Relaxed surfaces of SiNi2Zn3 (Fd-3m)

Miller indices refer to the conventional cell with roughly a = 10.7 Å. A slab's termination, or an adsorbate's site, needn't be the most stable one. Unless it was free, the lattice is the bulk crystal's, which may come from another functional.

A (100) slab (16 Ni, 8 Si and 24 Zn atoms), relaxed in r2SCAN with the first 24 atoms held:
48
Lattice="7.4893 0 0 0 7.4893 0 0 0 23.9073" pbc="T T F"
Ni 5.617 1.245 6.16
Zn 5.617 3.745 6.174
Ni 5.617 6.245 6.16
Si 0.004 0 6.317
Si 3.741 0 6.317
Ni 1.872 1.252 6.813
Ni 1.872 6.238 6.813
Zn 1.872 3.745 6.988
Zn 4.056 2.317 7.639
Zn 7.178 2.317 7.639
Zn 4.056 5.173 7.639
Zn 7.178 5.173 7.639
Zn 5.617 0 8.439
Ni 0.58 0 8.638
Ni 3.165 0 8.638
Si 1.872 1.872 9.048
Si 1.872 5.617 9.048
Ni 0.58 3.745 9.457
Ni 3.165 3.745 9.457
Zn 5.617 3.745 9.707
Zn 4.214 1.403 10.372
Zn 7.02 1.403 10.372
Zn 4.214 6.087 10.372
Zn 7.02 6.087 10.372
Zn 1.872 0 11.006
Ni 1.872 2.467 11.278
Ni 1.872 5.023 11.278
Si 3.754 3.745 11.725
Si 7.48 3.745 11.725
Ni 5.617 2.439 12.143
Ni 5.617 5.05 12.143
Zn 5.617 0 12.401
Zn 0.428 1.353 12.928
Zn 3.317 1.353 12.928
Zn 0.428 6.136 12.928
Zn 3.317 6.136 12.928
Zn 1.872 3.745 13.618
Ni 4.364 3.745 13.982
Ni 6.87 3.745 13.982
Si 5.617 1.863 14.493
Si 5.617 5.626 14.493
Ni 4.333 0 14.752
Ni 6.901 0 14.752
Zn 1.872 0 15.299
Zn 0.576 2.186 15.436
Zn 3.169 2.186 15.436
Zn 0.576 5.303 15.436
Zn 3.169 5.303 15.436

A (100) slab (16 Ni, 8 Si and 24 Zn atoms), relaxed in r2SCAN with the first 24 atoms held:
48
Lattice="7.4893 0 0 0 7.4893 0 0 0 23.9073" pbc="T T F"
Zn 0.576 2.188 5.984
Zn 3.169 2.188 5.984
Zn 0.576 5.301 5.984
Zn 3.169 5.301 5.984
Zn 1.872 0 6.123
Ni 4.336 0 6.668
Ni 6.898 0 6.668
Si 5.617 1.863 6.94
Si 5.617 5.626 6.94
Ni 4.363 3.745 7.451
Ni 6.871 3.745 7.451
Zn 1.872 3.745 7.798
Zn 0.418 1.356 8.482
Zn 3.327 1.356 8.482
Zn 0.418 6.133 8.482
Zn 3.327 6.133 8.482
Zn 5.617 0 9.052
Ni 5.617 2.452 9.302
Ni 5.617 5.037 9.302
Si 0 3.745 9.712
Si 3.745 3.745 9.712
Ni 1.872 2.452 10.122
Ni 1.872 5.037 10.122
Zn 1.872 0 10.372
Zn 4.224 1.424 11.065
Zn 7.01 1.424 11.065
Zn 4.224 6.066 11.065
Zn 7.01 6.066 11.065
Zn 5.617 3.745 11.809
Ni 0.569 3.745 11.934
Ni 3.176 3.745 11.934
Si 1.872 1.884 12.393
Si 1.872 5.606 12.393
Ni 0.578 0 12.749
Ni 3.167 0 12.749
Zn 5.617 0 12.97
Zn 4.051 2.317 13.781
Zn 7.183 2.317 13.781
Zn 4.051 5.173 13.781
Zn 7.183 5.173 13.781
Zn 1.872 3.745 14.437
Ni 1.872 1.247 14.604
Ni 1.872 6.242 14.604
Si 0 0 15.081
Si 3.745 0 15.081
Zn 5.617 3.745 15.242
Ni 5.617 1.246 15.252
Ni 5.617 6.244 15.252

A (100) slab with H added as an adsorbate (1 H, 16 Ni, 8 Si and 24 Zn atoms), relaxed in r2SCAN with the first 24 atoms held:
49
Lattice="7.4893 0 0 0 7.4893 0 0 0 23.9073" pbc="T T F"
Zn 0.576 2.188 5.984
Zn 3.169 2.188 5.984
Zn 0.576 5.301 5.984
Zn 3.169 5.301 5.984
Zn 1.872 0 6.123
Ni 4.336 0 6.668
Ni 6.898 0 6.668
Si 5.617 1.863 6.94
Si 5.617 5.626 6.94
Ni 4.363 3.745 7.451
Ni 6.871 3.745 7.451
Zn 1.872 3.745 7.798
Zn 0.418 1.356 8.482
Zn 3.327 1.356 8.482
Zn 0.418 6.133 8.482
Zn 3.327 6.133 8.482
Zn 5.617 0 9.052
Ni 5.617 2.452 9.302
Ni 5.617 5.037 9.302
Si 0 3.745 9.712
Si 3.745 3.745 9.712
Ni 1.872 2.452 10.122
Ni 1.872 5.037 10.122
Zn 1.872 0 10.372
Zn 4.22 6.075 11.045
Zn 7.014 6.075 11.045
Zn 4.215 1.429 11.071
Zn 7.019 1.429 11.071
Zn 5.617 3.72 11.753
Ni 0.578 3.746 11.953
Ni 3.167 3.746 11.953
Si 1.872 1.87 12.39
Si 1.872 5.612 12.376
Ni 0.581 7.473 12.758
Ni 3.164 7.473 12.758
Zn 5.617 0.062 12.961
Zn 4.128 5.219 13.676
Zn 7.106 5.219 13.676
Zn 4.054 2.314 13.782
Zn 7.18 2.314 13.782
Zn 1.872 3.701 14.396
Ni 1.872 1.218 14.598
Ni 1.872 6.197 14.647
Si -0.001 0.007 15.093
Si 3.745 0.007 15.093
Zn 5.617 3.766 15.21
Ni 5.617 6.259 15.231
Ni 5.617 1.264 15.268
H 1.872 4.949 15.591

A (100) slab with H added as an adsorbate (1 H, 16 Ni, 8 Si and 24 Zn atoms), relaxed in r2SCAN with the first 24 atoms held:
49
Lattice="7.4893 0 0 0 7.4893 0 0 0 23.9073" pbc="T T F"
Zn 0.576 2.188 5.984
Zn 3.169 2.188 5.984
Zn 0.576 5.301 5.984
Zn 3.169 5.301 5.984
Zn 1.872 0 6.123
Ni 4.336 0 6.668
Ni 6.898 0 6.668
Si 5.617 1.863 6.94
Si 5.617 5.626 6.94
Ni 4.363 3.745 7.451
Ni 6.871 3.745 7.451
Zn 1.872 3.745 7.798
Zn 0.418 1.356 8.482
Zn 3.327 1.356 8.482
Zn 0.418 6.133 8.482
Zn 3.327 6.133 8.482
Zn 5.617 0 9.052
Ni 5.617 2.452 9.302
Ni 5.617 5.037 9.302
Si 0 3.745 9.712
Si 3.745 3.745 9.712
Ni 1.872 2.452 10.122
Ni 1.872 5.037 10.122
Zn 1.872 0 10.372
Zn 4.234 1.437 11.066
Zn 7.001 1.437 11.066
Zn 4.234 6.052 11.066
Zn 7.001 6.052 11.066
Zn 5.617 3.745 11.835
Ni 0.564 3.745 11.946
Ni 3.18 3.745 11.946
Si 1.872 1.885 12.384
Si 1.872 5.604 12.384
Ni 0.582 0 12.713
Ni 3.163 0 12.713
Zn 5.617 0 12.948
Zn 4.083 2.311 13.791
Zn 7.151 2.311 13.791
Zn 4.083 5.178 13.791
Zn 7.151 5.178 13.791
Zn 1.872 3.745 14.406
Ni 1.872 1.261 14.589
Ni 1.872 6.228 14.589
Si 0.027 0 14.984
Si 3.717 0 14.984
Ni 5.617 1.206 15.339
Zn 5.617 3.745 15.316
Ni 5.617 6.283 15.339
H 5.617 0 16.431

A (100) slab with H added as an adsorbate (1 H, 16 Ni, 8 Si and 24 Zn atoms), relaxed in r2SCAN with the first 24 atoms held:
49
Lattice="7.4893 0 0 0 7.4893 0 0 0 23.9073" pbc="T T F"
Ni 5.617 1.245 6.16
Zn 5.617 3.745 6.174
Ni 5.617 6.245 6.16
Si 0.004 0 6.317
Si 3.741 0 6.317
Ni 1.872 1.252 6.813
Ni 1.872 6.238 6.813
Zn 1.872 3.745 6.988
Zn 4.056 2.317 7.639
Zn 7.178 2.317 7.639
Zn 4.056 5.173 7.639
Zn 7.178 5.173 7.639
Zn 5.617 0 8.439
Ni 0.58 0 8.638
Ni 3.165 0 8.638
Si 1.872 1.872 9.048
Si 1.872 5.617 9.048
Ni 0.58 3.745 9.457
Ni 3.165 3.745 9.457
Zn 5.617 3.745 9.707
Zn 4.214 1.403 10.372
Zn 7.02 1.403 10.372
Zn 4.214 6.087 10.372
Zn 7.02 6.087 10.372
Zn 1.88 0.004 11.012
Ni 1.871 2.469 11.278
Ni 1.879 5.036 11.286
Si 3.751 3.748 11.72
Si 7.481 3.755 11.715
Ni 5.622 2.451 12.115
Ni 5.606 5.049 12.139
Zn 5.597 0.005 12.411
Zn 0.43 1.346 12.912
Zn 3.317 1.363 12.945
Zn 0.408 6.133 12.918
Zn 3.32 6.161 12.962
Zn 1.87 3.731 13.612
Ni 4.368 3.736 13.974
Ni 6.866 3.769 13.963
Si 5.651 1.867 14.432
Si 5.597 5.65 14.48
Ni 6.909 0.003 14.745
Ni 4.308 0.039 14.878
Zn 1.847 7.47 15.283
Zn 0.573 2.216 15.415
Zn 0.568 5.287 15.432
Zn 3.164 5.255 15.445
Zn 3.168 2.24 15.46
H 3.704 0.637 16.198

A (100) slab with S added as an adsorbate (16 Ni, 1 S, 8 Si and 24 Zn atoms), relaxed in r2SCAN with the first 24 atoms held:
49
Lattice="7.4893 0 0 0 7.4893 0 0 0 23.9073" pbc="T T F"
Ni 5.617 1.245 6.16
Zn 5.617 3.745 6.174
Ni 5.617 6.245 6.16
Si 0.004 0 6.317
Si 3.741 0 6.317
Ni 1.872 1.252 6.813
Ni 1.872 6.238 6.813
Zn 1.872 3.745 6.988
Zn 4.056 2.317 7.639
Zn 7.178 2.317 7.639
Zn 4.056 5.173 7.639
Zn 7.178 5.173 7.639
Zn 5.617 0 8.439
Ni 0.58 0 8.638
Ni 3.165 0 8.638
Si 1.872 1.872 9.048
Si 1.872 5.617 9.048
Ni 0.58 3.745 9.457
Ni 3.165 3.745 9.457
Zn 5.617 3.745 9.707
Zn 4.214 1.403 10.372
Zn 7.02 1.403 10.372
Zn 4.214 6.087 10.372
Zn 7.02 6.087 10.372
Zn 1.872 0.005 10.999
Ni 1.872 2.457 11.288
Ni 1.872 5.02 11.278
Si 3.754 3.735 11.715
Si 7.48 3.735 11.715
Ni 5.617 2.437 12.123
Ni 5.617 5.054 12.157
Zn 5.617 0.007 12.35
Zn 0.423 6.145 12.894
Zn 3.322 6.145 12.894
Zn 0.481 1.375 13.017
Zn 3.264 1.375 13.017
Zn 1.872 3.723 13.617
Ni 4.362 3.718 13.966
Ni 6.872 3.718 13.966
Si 5.617 1.813 14.417
Si 5.617 5.579 14.51
Ni 4.347 7.443 14.7
Ni 6.887 7.443 14.7
Zn 1.872 7.426 15.31
Zn 0.577 5.261 15.39
Zn 3.167 5.261 15.39
Zn 0.353 2.298 15.601
Zn 3.392 2.298 15.601
S 1.872 1.564 17.08

A (100) slab with S added as an adsorbate (16 Ni, 1 S, 8 Si and 24 Zn atoms), relaxed in r2SCAN with the first 24 atoms held:
49
Lattice="7.4893 0 0 0 7.4893 0 0 0 23.9073" pbc="T T F"
Ni 5.617 1.245 6.16
Zn 5.617 3.745 6.174
Ni 5.617 6.245 6.16
Si 0.004 0 6.317
Si 3.741 0 6.317
Ni 1.872 1.252 6.813
Ni 1.872 6.238 6.813
Zn 1.872 3.745 6.988
Zn 4.056 2.317 7.639
Zn 7.178 2.317 7.639
Zn 4.056 5.173 7.639
Zn 7.178 5.173 7.639
Zn 5.617 0 8.439
Ni 0.58 0 8.638
Ni 3.165 0 8.638
Si 1.872 1.872 9.048
Si 1.872 5.617 9.048
Ni 0.58 3.745 9.457
Ni 3.165 3.745 9.457
Zn 5.617 3.745 9.707
Zn 4.214 1.403 10.372
Zn 7.02 1.403 10.372
Zn 4.214 6.087 10.372
Zn 7.02 6.087 10.372
Zn 1.873 0 11.026
Ni 1.872 2.46 11.257
Ni 1.872 5.029 11.256
Si 3.768 3.745 11.703
Si 7.466 3.745 11.703
Ni 5.617 2.416 12.142
Ni 5.617 5.072 12.141
Zn 5.616 0 12.454
Zn 0.446 1.386 12.979
Zn 3.298 1.387 12.98
Zn 0.444 6.104 12.977
Zn 3.3 6.104 12.978
Zn 1.872 3.746 13.524
Ni 4.374 3.744 13.94
Ni 6.859 3.744 13.94
Si 5.616 1.871 14.51
Si 5.617 5.619 14.508
Ni 4.325 0.001 14.804
Ni 6.909 0.001 14.804
Zn 1.872 7.488 15.059
Zn 0.532 2.252 15.518
Zn 3.214 2.251 15.52
Zn 0.533 5.236 15.513
Zn 3.212 5.237 15.515
S 1.875 3.741 16.947

A (100) slab with S added as an adsorbate (16 Ni, 1 S, 8 Si and 24 Zn atoms), relaxed in r2SCAN with the first 24 atoms held:
49
Lattice="7.4893 0 0 0 7.4893 0 0 0 23.9073" pbc="T T F"
Zn 0.576 2.188 5.984
Zn 3.169 2.188 5.984
Zn 0.576 5.301 5.984
Zn 3.169 5.301 5.984
Zn 1.872 0 6.123
Ni 4.336 0 6.668
Ni 6.898 0 6.668
Si 5.617 1.863 6.94
Si 5.617 5.626 6.94
Ni 4.363 3.745 7.451
Ni 6.871 3.745 7.451
Zn 1.872 3.745 7.798
Zn 0.418 1.356 8.482
Zn 3.327 1.356 8.482
Zn 0.418 6.133 8.482
Zn 3.327 6.133 8.482
Zn 5.617 0 9.052
Ni 5.617 2.452 9.302
Ni 5.617 5.037 9.302
Si 0 3.745 9.712
Si 3.745 3.745 9.712
Ni 1.872 2.452 10.122
Ni 1.872 5.037 10.122
Zn 1.872 0 10.372
Zn 4.238 1.432 11.054
Zn 7.006 1.419 11.082
Zn 4.238 6.058 11.054
Zn 7.006 6.071 11.082
Zn 5.617 3.745 11.807
Ni 0.566 3.745 11.929
Ni 3.18 3.745 11.944
Si 1.864 1.88 12.376
Si 1.864 5.609 12.376
Ni 3.162 0 12.673
Ni 0.554 0 12.811
Zn 5.613 0 13.022
Zn 4.084 2.311 13.763
Zn 7.149 2.317 13.802
Zn 4.084 5.178 13.763
Zn 7.149 5.173 13.802
Zn 1.858 3.745 14.437
Ni 1.889 1.258 14.561
Ni 1.889 6.231 14.561
Si 3.715 0 14.959
Si 0.11 0 15.19
Zn 5.596 3.745 15.318
Ni 5.572 1.261 15.354
Ni 5.572 6.229 15.354
S 6.41 0 16.981
